Relaxed point defects in NaLi5Ga8Sb2Te12 (P1)

Each is one defect in a periodic cell, named by the atoms that it adds and removes. Nearby atoms may have rearranged, and its site needn't be the most stable one. Unless it was free, the lattice is the bulk crystal's, which may come from another functional.

Te in place of one Na atom (Ga16Li10NaSb4Te25, charge +2, atomic moments summing to 0.6 μB), loosely relaxed in r2SCAN:
56
Lattice="0.0169 -7.1636 9.125 6.8618 -9.4034 -0.0267 12.8755 9.3824 0.0464" pbc="T T T"
Ga 6.95 -9.304 0.034
Ga 9.982 0.225 0.165
Te 5.991 2.915 0.31
Te 15.851 3.053 0.429
Li 5.901 -1.871 0.603
Li 15.816 -1.862 0.643
Te 12.314 -3.625 0.911
Sb 8.914 -7.911 1.19
Na 2.023 -3.72 1.324
Sb 11.96 1.583 1.256
Te 7.975 -0.438 1.716
Te 17.869 -0.447 1.769
Ga 7.788 -5.558 1.886
Ga 10.754 3.879 2.076
Li 4.036 -7.466 2.608
Te 4.139 -2.17 2.629
Li 6.964 1.893 2.698
Te 14.072 -2.04 2.771
Te 9.726 -4.098 3.078
Te 12.648 5.265 3.239
Ga 9.844 -9.338 3.312
Ga 12.791 0.221 3.414
Te 15.687 -5.89 3.803
Te 5.977 -5.848 3.772
Ga 8.913 -1.672 3.824
Ga 18.741 -1.723 3.869
Te 11.743 -7.845 4.392
Te 14.809 1.56 4.417
Ga 5.134 -3.514 4.647
Ga 14.983 -3.572 4.811
Te 7.821 -9.729 4.967
Te 10.802 -0.309 5.039
Li 0.992 -5.429 5.247
Li 10.912 -5.413 5.234
Sb 7.05 -2.075 5.771
Sb 16.884 -2.034 5.828
Li 6.895 -7.309 5.873
Li 9.89 2.147 5.94
Te 3.103 -4.006 6.268
Ga 12.815 -9.097 6.429
Te 12.93 -3.997 6.383
Ga 15.672 0.273 6.549
Li 8.777 -11.145 7.086
Te 8.959 -5.904 7.093
Te 18.81 -5.876 7.108
Li 11.831 -1.64 7.194
Te 4.793 -7.738 7.587
Te 14.672 -7.726 7.662
Ga 8.035 -3.55 7.801
Ga 17.8 -3.583 7.85
Te 10.696 -9.314 8.104
Ga 3.833 -5.424 8.32
Te 13.73 -0.003 8.266
Ga 13.864 -5.338 8.422
Te 6.806 -11.478 8.937
Te 9.819 -2.09 9.043

Te in place of one Li atom (Ga16Li9Na2Sb4Te25, charge +1), loosely relaxed in r2SCAN:
56
Lattice="0.0169 -7.1636 9.125 6.8618 -9.4034 -0.0267 12.8755 9.3824 0.0464" pbc="T T T"
Ga 7.06 -9.262 0.07
Ga 10.016 0.068 0.052
Te 5.991 3.034 0.411
Te 15.856 3.12 0.465
Li 5.924 -1.883 0.597
Li 15.932 -1.879 0.646
Sb 8.99 -7.875 1.21
Sb 11.936 1.569 1.178
Na 11.967 -3.754 1.402
Na 2.031 -3.681 1.462
Te 8.037 -0.518 1.696
Te 17.946 -0.466 1.779
Ga 10.859 3.942 1.919
Ga 7.764 -5.604 1.998
Te 14.058 -2.089 2.647
Te 4.191 -2.122 2.66
Li 6.91 1.709 2.665
Li 16.856 1.85 2.651
Te 9.673 -4.23 3.191
Ga 13.01 0.237 3.249
Ga 9.868 -9.296 3.327
Te 15.421 -5.503 3.28
Te 12.633 5.22 3.335
Te 5.846 -5.883 3.775
Ga 8.855 -1.846 3.78
Ga 5.911 -11.092 3.85
Te 11.755 -7.818 4.439
Te 14.834 1.622 4.486
Ga 5.123 -3.513 4.691
Ga 15.021 -3.315 4.786
Te 10.933 -0.48 4.82
Te 7.859 -9.728 4.99
Te 9.114 1.765 5.238
Li 10.899 -5.414 5.314
Li 0.951 -5.439 5.419
Li 6.917 -7.283 5.849
Sb 7.054 -2.061 5.81
Sb 16.986 -2.016 5.901
Te 3.1 -3.985 6.327
Te 12.972 -3.924 6.317
Ga 12.628 -9.182 6.497
Ga 2.887 -9.085 6.545
Li 8.838 -11.069 7.145
Te 8.957 -5.885 7.106
Te 18.742 -5.954 7.22
Li 11.958 -1.529 7.181
Te 4.848 -7.694 7.611
Te 14.513 -7.7 7.738
Ga 5.011 -12.989 7.876
Ga 7.965 -3.579 7.861
Te 10.746 -9.457 8.284
Te 13.833 0.01 8.327
Ga 3.995 -5.332 8.379
Ga 13.857 -5.169 8.426
Te 9.902 -2.073 8.883
Te 6.862 -11.503 9.007

Te in place of one Li atom (Ga16Li9Na2Sb4Te25, charge +3), relaxed in r2SCAN:
56
Lattice="0.0169 -7.1636 9.125 6.8618 -9.4034 -0.0267 12.8755 9.3824 0.0464" pbc="T T T"
Ga 10.148 0.023 0.2
Te 6.07 2.793 0.274
Li 5.931 -1.816 0.522
Te 15.858 3.155 0.453
Li 15.716 -1.884 0.741
Sb 8.822 -7.85 1.057
Na 12.069 -3.962 1.099
Sb 11.991 1.518 1.314
Na 2.427 -3.499 1.491
Te 8.06 -0.478 1.712
Te 17.826 -0.448 1.717
Ga 7.586 -5.585 1.855
Ga 10.847 3.869 2.049
Li 7.081 1.91 2.614
Li 16.804 1.864 2.643
Te 13.843 -2.261 2.676
Te 9.564 -4.044 2.798
Te 4.453 -1.699 2.845
Te 12.765 5.305 3.119
Ga 9.508 -9.23 3.211
Ga 12.861 0.054 3.414
Te 5.772 -5.789 3.726
Ga 18.686 -1.761 3.793
Te 8.918 3.496 3.807
Ga 8.926 -1.673 3.87
Te 11.713 -7.953 4.311
Te 14.76 1.524 4.433
Ga 15.065 -3.529 4.594
Ga 5.101 -3.466 4.761
Te 7.696 -9.718 4.974
Te 10.834 -0.363 5.062
Li 13.852 3.958 5.236
Te 10.929 -5.299 5.27
Li 6.783 -7.258 5.762
Sb 16.884 -2.075 5.782
Sb 7.06 -2.027 5.802
Li 9.918 2.097 5.9
Te 3.04 -3.95 6.291
Ga 15.663 0.227 6.518
Ga 12.772 -9.118 6.602
Te 13.219 -3.922 6.563
Li 8.775 -11.032 7.109
Te 18.799 -5.911 7.057
Te 8.856 -5.881 7.237
Li 11.862 -1.601 7.24
Te 4.752 -7.749 7.535
Te 14.728 -7.74 7.641
Ga 17.779 -3.628 7.805
Ga 8.01 -3.394 7.878
Te 10.745 -9.423 8.192
Ga 3.923 -5.397 8.278
Te 13.827 -0.091 8.358
Ga 13.95 -5.443 8.608
Te 6.721 -11.467 8.894
Ga 0.066 -7.141 9.117
Te 9.88 -2.054 9.065

Te in place of one Li atom (Ga16Li9Na2Sb4Te25, charge -1), loosely relaxed in r2SCAN:
56
Lattice="0.0169 -7.1636 9.125 6.8618 -9.4034 -0.0267 12.8755 9.3824 0.0464" pbc="T T T"
Ga 6.957 -9.293 0.098
Ga 9.988 0.109 0.092
Te 15.86 3.017 0.446
Te 5.964 3.086 0.463
Li 5.92 -1.843 0.659
Sb 8.905 -7.862 1.169
Sb 11.977 1.512 1.245
Na 2.053 -3.747 1.344
Na 12.07 -3.635 1.468
Te 17.899 -0.659 1.744
Te 7.999 -0.414 1.775
Ga 7.782 -5.541 2.007
Ga 10.836 3.78 2.233
Te 14.377 -2.17 2.496
Li 16.931 1.723 2.617
Te 4.13 -2.149 2.673
Li 6.974 1.928 2.717
Ga 9.784 -9.305 3.244
Te 9.669 -4.107 3.199
Ga 13.06 -0.037 3.198
Te 12.741 5.225 3.326
Te 5.843 -5.854 3.744
Ga 5.931 -11.109 3.868
Te 15.766 -5.901 3.93
Ga 8.933 -1.676 3.876
Te 11.61 -7.787 4.31
Te 14.843 1.54 4.402
Ga 14.985 -3.47 4.696
Ga 5.236 -3.435 4.742
Te 10.989 -0.31 4.802
Te 7.859 -9.729 5.007
Li 1.081 -5.474 5.329
Li 10.898 -5.335 5.349
Li 6.854 -7.309 5.81
Sb 16.921 -2.056 5.844
Sb 7.131 -1.93 5.924
Li 10.043 1.921 6.101
Te 3.153 -3.987 6.34
Te 12.911 -3.675 6.33
Ga 12.51 -9.096 6.409
Ga 15.752 0.281 6.534
Te 14.27 -7.209 7.003
Te 8.89 -5.964 7.083
Li 8.867 -11.066 7.166
Te 18.834 -5.859 7.151
Li 11.751 -1.288 7.169
Te 4.832 -7.709 7.618
Ga 4.95 -12.934 7.838
Ga 7.945 -3.649 7.883
Te 8.953 0.073 8.131
Te 10.76 -9.423 8.323
Te 13.817 0.034 8.285
Ga 3.986 -5.342 8.411
Ga 13.708 -5.055 8.422
Te 6.839 -11.47 8.996
Te 10.089 -2.523 8.963

Te in place of one Li atom (Ga16Li9Na2Sb4Te25, charge -3), loosely relaxed in r2SCAN:
56
Lattice="0.0169 -7.1636 9.125 6.8618 -9.4034 -0.0267 12.8755 9.3824 0.0464" pbc="T T T"
Ga 10.28 0.172 0.122
Te 9.594 4.953 0.25
Te 5.922 3.096 0.436
Te 15.88 3.068 0.354
Li 15.785 -1.83 0.458
Li 6.005 -1.818 0.727
Sb 12.262 1.823 0.798
Sb 8.886 -7.933 1.178
Na 14.698 5.603 1.328
Na 12.139 -3.623 1.58
Te 17.901 -0.492 1.704
Te 8.178 -0.446 1.752
Ga 7.741 -5.62 1.925
Li 4.095 -7.48 2.454
Ga 10.531 3.6 2.53
Te 4.02 -2.201 2.628
Te 14.066 -1.668 2.573
Li 7.051 1.911 2.656
Ga 13.091 0.699 3.012
Te 9.623 -4.288 3.057
Ga 9.848 -9.281 3.339
Te 12.531 5.301 3.31
Ga 5.859 -11.058 3.85
Te 5.846 -5.882 3.759
Ga 8.778 -1.928 3.871
Te 15.212 -5.492 4.012
Te 10.833 1.34 4.077
Te 11.783 -7.836 4.397
Te 15.055 1.846 4.394
Ga 4.979 -3.546 4.708
Ga 14.69 -3.106 4.682
Te 7.815 -9.653 5.012
Te 10.914 -1.458 5.155
Li 10.95 -5.286 5.307
Li 13.741 3.995 5.367
Sb 6.926 -2.162 5.8
Sb 16.84 -1.948 5.798
Li 6.915 -7.195 5.904
Ga 2.901 -8.981 6.423
Te 2.977 -3.973 6.398
Ga 12.864 -9.13 6.483
Te 12.984 -3.855 6.559
Te 15.076 -7.899 7.149
Te 8.987 -5.875 7.143
Te 18.644 -5.879 7.12
Li 8.947 -10.915 7.19
Te 4.839 -7.661 7.68
Li 11.673 -1.75 7.734
Ga 4.948 -12.88 7.78
Ga 7.954 -3.574 7.895
Ga 14.163 -5.648 8.12
Te 13.761 0.066 8.142
Te 10.965 -9.386 8.29
Ga 3.945 -5.309 8.443
Te 6.861 -11.455 8.955
Ga 6.968 -16.424 9.083

Te in place of one Li atom (Ga16Li9Na2Sb4Te25, charge +2, atomic moments summing to 0.6 μB), relaxed in r2SCAN:
56
Lattice="0.0169 -7.1636 9.125 6.8618 -9.4034 -0.0267 12.8755 9.3824 0.0464" pbc="T T T"
Ga 0.094 0.036 0.018
Ga 10.045 0.129 0.103
Te 5.966 3.035 0.324
Te 15.876 3.093 0.458
Li 5.921 -1.83 0.557
Li 15.774 -1.926 0.721
Sb 8.851 -7.86 1.129
Na 11.899 -3.776 1.258
Sb 11.962 1.492 1.303
Na 2.273 -3.587 1.376
Te 17.867 -0.486 1.729
Te 7.995 -0.394 1.681
Ga 7.519 -5.628 1.904
Ga 10.854 3.855 2.053
Li 7.077 2.003 2.529
Li 16.804 1.81 2.644
Te 13.923 -2.25 2.688
Te 4.284 -1.929 2.74
Te 9.398 -4.01 2.851
Te 12.764 5.278 3.164
Ga 9.647 -9.252 3.268
Ga 12.858 0.036 3.401
Te 5.716 -5.845 3.781
Ga 18.761 -1.749 3.825
Ga 8.807 -1.617 3.847
Te 8.935 3.496 3.835
Te 11.879 -8.007 4.301
Te 14.757 1.525 4.422
Ga 15.115 -3.517 4.639
Ga 5.059 -3.478 4.75
Te 11.348 -5.243 4.865
Te 7.757 -9.689 4.996
Te 10.811 -0.404 5.024
Li 0.987 -5.444 5.223
Li 6.826 -7.234 5.824
Sb 7.017 -2.045 5.821
Sb 16.935 -2.045 5.796
Li 9.945 2.06 5.909
Te 3.017 -3.954 6.323
Ga 15.699 0.261 6.521
Ga 12.753 -9.148 6.631
Te 13.266 -3.92 6.583
Li 8.785 -11.022 7.148
Te 8.91 -5.85 7.117
Te 18.805 -5.916 7.082
Li 11.824 -1.645 7.205
Te 4.761 -7.706 7.586
Te 14.734 -7.775 7.652
Ga 17.787 -3.624 7.81
Ga 7.995 -3.484 7.867
Te 10.711 -9.36 8.205
Ga 3.931 -5.343 8.339
Te 13.785 -0.074 8.278
Ga 13.947 -5.487 8.621
Te 6.713 -11.488 8.924
Te 9.872 -2.101 9.057

Te in place of one Li atom (Ga16Li9Na2Sb4Te25, charge -2, atomic moments summing to 0.5 μB), relaxed in r2SCAN:
56
Lattice="0.0169 -7.1636 9.125 6.8618 -9.4034 -0.0267 12.8755 9.3824 0.0464" pbc="T T T"
Te 9.636 5.094 0.083
Ga 10.197 0.12 0.167
Te 15.795 3.115 0.334
Li 15.778 -1.72 0.45
Te 5.937 3.131 0.484
Li 5.991 -1.815 0.734
Sb 12.16 1.761 0.895
Sb 8.909 -7.943 1.187
Na 14.717 5.686 1.318
Na 12.099 -3.578 1.599
Te 17.938 -0.509 1.698
Te 8.123 -0.441 1.806
Ga 7.716 -5.656 1.939
Ga 10.587 3.718 2.227
Li 16.953 1.893 2.438
Te 4.048 -2.214 2.64
Te 14.099 -1.675 2.593
Li 7.052 1.932 2.695
Te 9.602 -4.326 3.078
Ga 13.116 0.701 3.125
Ga 9.85 -9.312 3.339
Te 12.57 5.244 3.287
Te 5.83 -5.912 3.768
Te 15.45 -5.558 3.949
Ga 8.681 -1.996 3.861
Ga 18.753 -1.723 3.881
Te 11.779 -7.859 4.398
Te 10.875 1.232 4.367
Te 15.101 1.878 4.399
Ga 14.816 -3.17 4.647
Ga 4.967 -3.576 4.72
Te 7.825 -9.695 5.003
Te 10.895 -1.434 5.035
Li 10.882 -5.416 5.293
Li 0.876 -5.385 5.367
Sb 6.89 -2.166 5.831
Sb 16.881 -1.948 5.81
Li 6.938 -7.225 5.899
Ga 2.948 -8.965 6.42
Te 2.983 -3.972 6.427
Te 12.942 -3.892 6.384
Ga 12.826 -9.12 6.499
Li 8.917 -10.932 7.205
Te 14.989 -7.818 7.179
Te 8.971 -5.871 7.2
Te 18.634 -5.846 7.161
Li 11.754 -1.703 7.589
Te 4.871 -7.647 7.691
Ga 4.94 -12.859 7.826
Ga 7.936 -3.557 7.914
Ga 14.043 -5.553 8.122
Te 13.783 0.079 8.097
Te 10.923 -9.395 8.306
Ga 3.975 -5.298 8.463
Te 6.854 -11.448 8.995
Ga 6.996 -16.423 9.078

Sb in place of one Na atom (Ga16Li10NaSb5Te24, charge +2), loosely relaxed in r2SCAN:
56
Lattice="0.0169 -7.1636 9.125 6.8618 -9.4034 -0.0267 12.8755 9.3824 0.0464" pbc="T T T"
Ga 6.965 -9.314 0.017
Ga 10.001 0.213 0.16
Te 5.971 3.004 0.325
Te 15.864 3.065 0.405
Li 5.914 -1.863 0.598
Li 15.833 -1.861 0.625
Sb 8.936 -7.922 1.178
Sb 11.981 1.576 1.235
Na 2.033 -3.714 1.317
Sb 11.855 -3.693 1.277
Te 7.995 -0.439 1.727
Te 17.878 -0.453 1.75
Ga 7.727 -5.617 1.867
Ga 10.781 3.876 2.056
Li 4.02 -7.482 2.577
Te 4.15 -2.155 2.623
Te 14.028 -2.12 2.695
Li 6.946 1.895 2.673
Te 9.626 -4.12 3.183
Te 12.666 5.262 3.232
Ga 9.853 -9.329 3.323
Ga 12.841 0.184 3.364
Te 5.933 -5.86 3.767
Te 15.705 -5.901 3.771
Ga 18.754 -1.725 3.851
Ga 8.906 -1.599 3.867
Te 11.752 -7.848 4.421
Te 14.818 1.548 4.398
Ga 5.128 -3.507 4.642
Ga 15.005 -3.573 4.76
Te 7.818 -9.719 4.957
Te 10.86 -0.31 5.03
Li 1.017 -5.44 5.231
Li 10.902 -5.452 5.317
Sb 7.047 -2.066 5.783
Sb 16.895 -2.036 5.802
Li 6.9 -7.294 5.865
Li 9.924 2.147 5.909
Te 3.101 -3.988 6.267
Te 12.956 -4.008 6.349
Ga 12.826 -9.105 6.462
Ga 15.696 0.278 6.533
Li 8.793 -11.105 7.078
Te 8.922 -5.877 7.14
Te 18.835 -5.875 7.094
Li 11.873 -1.659 7.178
Te 4.803 -7.723 7.581
Te 14.707 -7.722 7.64
Ga 17.814 -3.581 7.824
Ga 8.041 -3.501 7.826
Te 10.701 -9.312 8.131
Te 13.752 -0.008 8.25
Ga 3.876 -5.394 8.315
Ga 13.885 -5.339 8.398
Te 6.817 -11.476 8.927
Te 9.865 -2.072 9.028

Sb in place of one Na atom (Ga16Li10NaSb5Te24, charge +4), relaxed in r2SCAN:
56
Lattice="0.0169 -7.1636 9.125 6.8618 -9.4034 -0.0267 12.8755 9.3824 0.0464" pbc="T T T"
Ga 0.095 0.035 0.043
Ga 9.96 0.272 0.22
Te 15.917 3.017 0.36
Te 5.916 3.223 0.384
Li 5.926 -1.875 0.543
Li 15.847 -1.777 0.663
Sb 8.938 -7.974 1.175
Sb 11.966 1.655 1.187
Na 2.105 -3.78 1.332
Sb 11.83 -3.654 1.35
Ga 7.715 -5.666 1.723
Te 7.939 -0.409 1.736
Te 17.915 -0.407 1.826
Ga 10.781 3.942 2.056
Li 4.107 -7.377 2.59
Te 4.198 -2.14 2.604
Te 13.905 -2.09 2.647
Li 6.816 1.926 2.76
Te 9.623 -4.122 3.097
Te 12.699 5.244 3.239
Ga 9.85 -9.367 3.349
Ga 12.665 0.254 3.329
Te 15.671 -5.884 3.713
Te 6.093 -5.804 3.777
Ga 18.785 -1.753 3.881
Ga 8.88 -1.565 3.86
Te 14.887 1.249 4.287
Te 11.627 -7.836 4.579
Ga 5.124 -3.5 4.625
Ga 14.979 -3.6 4.763
Te 7.846 -9.754 4.995
Te 10.807 -0.292 5.06
Li 13.963 3.763 5.186
Li 10.776 -5.391 5.373
Li 6.902 -7.35 5.844
Sb 7.042 -2.08 5.778
Sb 16.9 -2.076 5.792
Li 9.918 2.214 5.875
Te 3.088 -4.042 6.202
Te 12.927 -4.03 6.332
Ga 12.914 -9.108 6.477
Ga 15.692 0.211 6.603
Li 8.865 -11.162 7.088
Te 18.912 -5.941 7.054
Li 11.907 -1.668 7.148
Te 8.774 -5.815 7.249
Te 4.807 -7.706 7.554
Te 14.751 -7.705 7.642
Ga 17.846 -3.661 7.75
Ga 8.093 -3.357 7.875
Te 10.805 -9.368 8.247
Ga 3.81 -5.397 8.291
Te 13.756 -0.065 8.301
Ga 13.911 -5.334 8.371
Te 6.806 -11.487 8.843
Te 9.924 -1.96 9.04

Sb in place of one Na atom (Ga16Li10NaSb5Te24, charge -2), loosely relaxed in r2SCAN:
56
Lattice="0.0169 -7.1636 9.125 6.8618 -9.4034 -0.0267 12.8755 9.3824 0.0464" pbc="T T T"
Te 6.774 -4.5 0.074
Ga 0.199 0.098 0.051
Te 15.758 3.012 0.332
Te 5.87 3.422 0.313
Ga 10.223 -0.222 0.414
Li 15.742 -1.842 0.587
Li 5.961 -2.008 0.765
Sb 11.909 -2.289 0.963
Sb 8.942 -7.904 1.237
Na 2.019 -3.751 1.278
Sb 11.935 1.633 1.314
Te 17.893 -0.471 1.685
Te 7.95 -0.382 1.758
Ga 10.806 3.97 2.021
Ga 7.788 -5.596 2.439
Li 6.976 2.095 2.398
Li 16.773 1.841 2.535
Te 10.031 -3.992 2.553
Te 4.103 -2.306 2.734
Te 14.245 -1.965 2.864
Ga 9.866 -9.391 3.258
Te 12.68 5.341 3.256
Ga 12.914 0.26 3.456
Ga 8.965 -1.847 3.689
Ga 5.863 -11.031 3.826
Te 15.735 -5.843 3.768
Te 5.595 -6.087 4.002
Te 11.833 -7.86 4.17
Te 14.874 1.672 4.496
Ga 5.052 -3.665 4.799
Ga 15.014 -3.535 4.834
Te 7.835 -9.746 4.993
Li 10.765 -5.417 5.017
Te 10.805 -0.364 4.951
Li 0.957 -5.387 5.298
Sb 7.139 -2.23 5.669
Sb 16.934 -2.041 5.886
Li 9.853 2.069 5.878
Li 7.008 -7.268 6.024
Ga 12.783 -9.262 6.205
Te 12.881 -4.069 6.292
Te 3.041 -4.112 6.444
Ga 2.941 -9.053 6.537
Te 18.764 -5.918 7.121
Li 11.834 -1.677 7.121
Li 8.594 -11.319 7.18
Te 9.092 -5.901 7.248
Te 10.524 -9.465 7.525
Te 14.579 -7.786 7.554
Te 4.908 -7.783 7.771
Ga 4.979 -12.955 7.872
Ga 7.995 -3.629 7.854
Te 13.771 -0.023 8.195
Ga 13.732 -5.413 8.385
Ga 4.04 -5.383 8.522
Te 9.822 -2.031 8.995

Sb in place of one Na atom (Ga16Li10NaSb5Te24, charge -4), loosely relaxed in r2SCAN:
56
Lattice="0.0169 -7.1636 9.125 6.8618 -9.4034 -0.0267 12.8755 9.3824 0.0464" pbc="T T T"
Ga 7.096 -9.177 0.099
Te 6.135 2.452 0.203
Te 15.798 3.093 0.386
Li 15.766 -1.898 0.512
Li 5.866 -1.788 0.655
Sb 13.333 -4.177 1.17
Sb 11.842 1.523 1.196
Sb 8.902 -7.636 1.29
Na 1.986 -3.666 1.252
Te 8.058 -0.539 1.703
Te 17.884 -0.478 1.691
Ga 10.751 3.845 2.021
Ga 7.876 -5.022 2.441
Te 10.854 -4.417 2.457
Li 16.813 1.879 2.576
Te 4.041 -2.149 2.678
Te 14.175 -1.885 2.747
Li 7.049 1.788 2.774
Ga 9.855 -9.225 3.233
Te 12.653 5.285 3.224
Ga 9.041 -2.548 3.485
Ga 12.724 0.25 3.462
Te 15.774 -5.872 3.885
Te 5.539 -5.824 3.902
Ga 18.737 -1.676 3.868
Te 14.797 1.681 4.417
Te 11.792 -7.923 4.462
Ga 14.96 -3.487 4.715
Ga 5.018 -3.44 4.824
Te 7.797 -9.644 4.936
Te 10.669 -0.419 4.876
Li 11.099 -5.371 4.969
Li 1.01 -5.322 5.32
Sb 7.048 -1.969 5.706
Sb 16.877 -2.041 5.811
Li 6.807 -7.187 5.859
Li 9.936 2.015 5.97
Te 12.937 -3.915 6.369
Te 2.956 -3.796 6.463
Ga 15.691 0.29 6.479
Ga 12.542 -9.28 6.655
Te 9.057 -5.794 6.795
Li 11.759 -1.526 7.086
Te 18.789 -5.83 7.157
Li 8.724 -10.823 7.268
Te 4.709 -7.75 7.601
Te 14.578 -7.696 7.599
Ga 7.859 -3.599 7.627
Ga 4.97 -12.853 7.84
Te 13.711 0.067 8.194
Te 10.672 -9.339 8.444
Ga 3.788 -5.37 8.384
Ga 13.781 -5.339 8.42
Te 9.79 -2.181 8.97
Te 6.734 -11.418 9.057
Ga 9.845 -6.985 9.054

Sb in place of one Na atom (Ga16Li10NaSb5Te24, charge +3, atomic moments summing to 0.7 μB), relaxed in r2SCAN:
56
Lattice="0.0169 -7.1636 9.125 6.8618 -9.4034 -0.0267 12.8755 9.3824 0.0464" pbc="T T T"
Ga 6.967 -9.357 0.019
Ga 9.976 0.262 0.197
Te 15.894 3.037 0.379
Te 5.934 3.096 0.35
Li 5.933 -1.886 0.558
Li 15.84 -1.807 0.645
Sb 8.939 -7.95 1.174
Sb 11.977 1.622 1.215
Sb 11.829 -3.68 1.308
Na 2.102 -3.754 1.358
Te 7.958 -0.413 1.73
Ga 7.721 -5.646 1.792
Te 17.902 -0.433 1.793
Ga 10.785 3.918 2.054
Li 4.067 -7.441 2.58
Te 4.197 -2.132 2.617
Te 13.95 -2.122 2.66
Li 6.866 1.916 2.724
Te 9.624 -4.103 3.134
Te 12.688 5.252 3.238
Ga 9.85 -9.344 3.332
Ga 12.766 0.222 3.348
Te 15.687 -5.894 3.735
Te 6.003 -5.837 3.762
Ga 18.776 -1.742 3.867
Ga 8.887 -1.561 3.868
Te 14.857 1.423 4.359
Te 11.678 -7.829 4.505
Ga 5.129 -3.509 4.632
Ga 14.986 -3.595 4.758
Te 7.839 -9.739 4.981
Te 10.834 -0.288 5.042
Li 13.925 3.843 5.229
Li 10.828 -5.405 5.351
Li 6.902 -7.322 5.845
Sb 7.037 -2.068 5.781
Sb 16.897 -2.065 5.789
Li 9.909 2.188 5.89
Te 3.097 -4.025 6.229
Te 12.939 -4.01 6.341
Ga 12.861 -9.101 6.472
Ga 15.696 0.233 6.567
Li 8.843 -11.143 7.081
Te 18.875 -5.927 7.075
Te 8.839 -5.838 7.195
Li 11.891 -1.65 7.162
Te 4.813 -7.725 7.566
Te 14.719 -7.708 7.642
Ga 17.831 -3.64 7.778
Ga 8.06 -3.417 7.855
Te 10.747 -9.33 8.203
Ga 3.84 -5.41 8.296
Te 13.774 -0.057 8.295
Ga 13.895 -5.329 8.385
Te 6.816 -11.496 8.872
Te 9.891 -2.007 9.034

Sb in place of one Na atom (Ga16Li10NaSb5Te24, charge +1, atomic moments summing to 0.5 μB), loosely relaxed in r2SCAN:
56
Lattice="0.0169 -7.1636 9.125 6.8618 -9.4034 -0.0267 12.8755 9.3824 0.0464" pbc="T T T"
Ga 7.001 -9.276 0.034
Ga 10.019 0.247 0.154
Te 6.094 3.012 0.285
Te 15.886 3.066 0.418
Li 5.943 -1.854 0.628
Li 15.702 -1.908 0.761
Sb 11.268 -3.993 0.89
Sb 8.968 -7.866 1.196
Na 2.035 -3.714 1.309
Sb 12.008 1.553 1.277
Te 17.883 -0.482 1.727
Te 8.017 -0.411 1.734
Ga 7.748 -5.562 1.971
Ga 10.795 3.854 2.08
Li 4.021 -7.519 2.575
Te 13.749 -2.356 2.638
Te 4.148 -2.161 2.635
Li 7.031 1.95 2.638
Te 12.687 5.258 3.244
Ga 9.878 -9.308 3.312
Te 9.558 -4.08 3.334
Ga 12.857 0.029 3.347
Te 5.874 -5.879 3.789
Te 15.744 -5.889 3.829
Ga 18.765 -1.72 3.846
Ga 8.894 -1.552 3.906
Te 11.819 -7.822 4.332
Te 14.82 1.464 4.363
Ga 5.136 -3.502 4.667
Ga 14.973 -3.514 4.692
Te 7.829 -9.717 4.944
Te 10.857 -0.271 5.059
Li 1.054 -5.495 5.214
Li 10.985 -5.449 5.306
Sb 7.032 -2.008 5.794
Sb 16.899 -2.043 5.791
Li 6.945 -7.271 5.875
Li 9.929 2.167 5.979
Te 3.119 -4.012 6.3
Ga 12.811 -9.041 6.445
Te 12.992 -3.988 6.385
Ga 15.738 0.272 6.528
Li 8.78 -11.132 7.076
Te 8.993 -5.845 7.109
Te 18.865 -5.846 7.106
Li 11.884 -1.636 7.199
Te 4.842 -7.734 7.591
Te 14.703 -7.728 7.689
Ga 17.832 -3.552 7.837
Ga 8.104 -3.47 7.779
Te 10.592 -9.159 7.921
Te 13.783 0.028 8.249
Ga 3.975 -5.385 8.352
Ga 13.889 -5.335 8.426
Te 6.841 -11.47 8.972
Te 9.892 -2.053 9.06

Sb in place of one Na atom (Ga16Li10NaSb5Te24, charge -1, atomic moments summing to 0.5 μB), loosely relaxed in r2SCAN:
56
Lattice="0.0169 -7.1636 9.125 6.8618 -9.4034 -0.0267 12.8755 9.3824 0.0464" pbc="T T T"
Ga 6.973 -9.296 0.038
Te 15.851 3.027 0.403
Te 5.791 3.453 0.373
Ga 9.968 -0.081 0.536
Sb 11.146 -2.449 0.637
Li 15.631 -1.951 0.734
Li 6.042 -1.876 0.714
Sb 8.965 -7.909 1.15
Na 2.045 -3.753 1.349
Sb 11.947 1.554 1.349
Te 17.802 -0.48 1.686
Ga 7.916 -5.546 1.964
Te 7.84 -0.301 2.053
Ga 10.808 3.871 2.114
Li 6.986 2.221 2.439
Li 4.053 -7.473 2.585
Te 13.787 -2.355 2.713
Te 4.155 -2.2 2.672
Te 9.841 -4.15 3.141
Ga 9.905 -9.295 3.268
Te 12.672 5.308 3.271
Ga 12.906 0.041 3.374
Te 6.005 -5.888 3.746
Ga 18.693 -1.685 3.823
Te 15.746 -5.859 3.869
Ga 8.949 -1.775 3.915
Te 11.869 -7.742 4.146
Te 14.871 1.472 4.418
Ga 5.211 -3.538 4.692
Ga 14.967 -3.491 4.764
Te 7.789 -9.739 4.88
Te 10.871 -0.337 5.057
Li 13.869 3.844 5.245
Li 10.835 -5.546 5.433
Sb 7.181 -2.188 5.832
Li 7.025 -7.257 5.906
Sb 16.906 -2.03 5.854
Li 9.874 2.078 5.977
Ga 12.918 -9.186 6.143
Te 3.162 -4.233 6.215
Te 12.942 -4.04 6.407
Ga 2.935 -9.064 6.551
Li 8.786 -11.374 6.887
Te 10.539 -9.341 7.096
Te 18.819 -5.878 7.104
Li 11.868 -1.666 7.23
Te 8.962 -5.967 7.417
Te 14.62 -7.802 7.657
Te 4.939 -7.727 7.67
Ga 4.985 -12.933 7.833
Ga 7.979 -3.631 8.023
Te 13.809 0.011 8.277
Ga 4.071 -5.346 8.416
Ga 13.798 -5.41 8.457
Te 6.936 -11.492 8.95
Te 9.854 -2.094 9.094
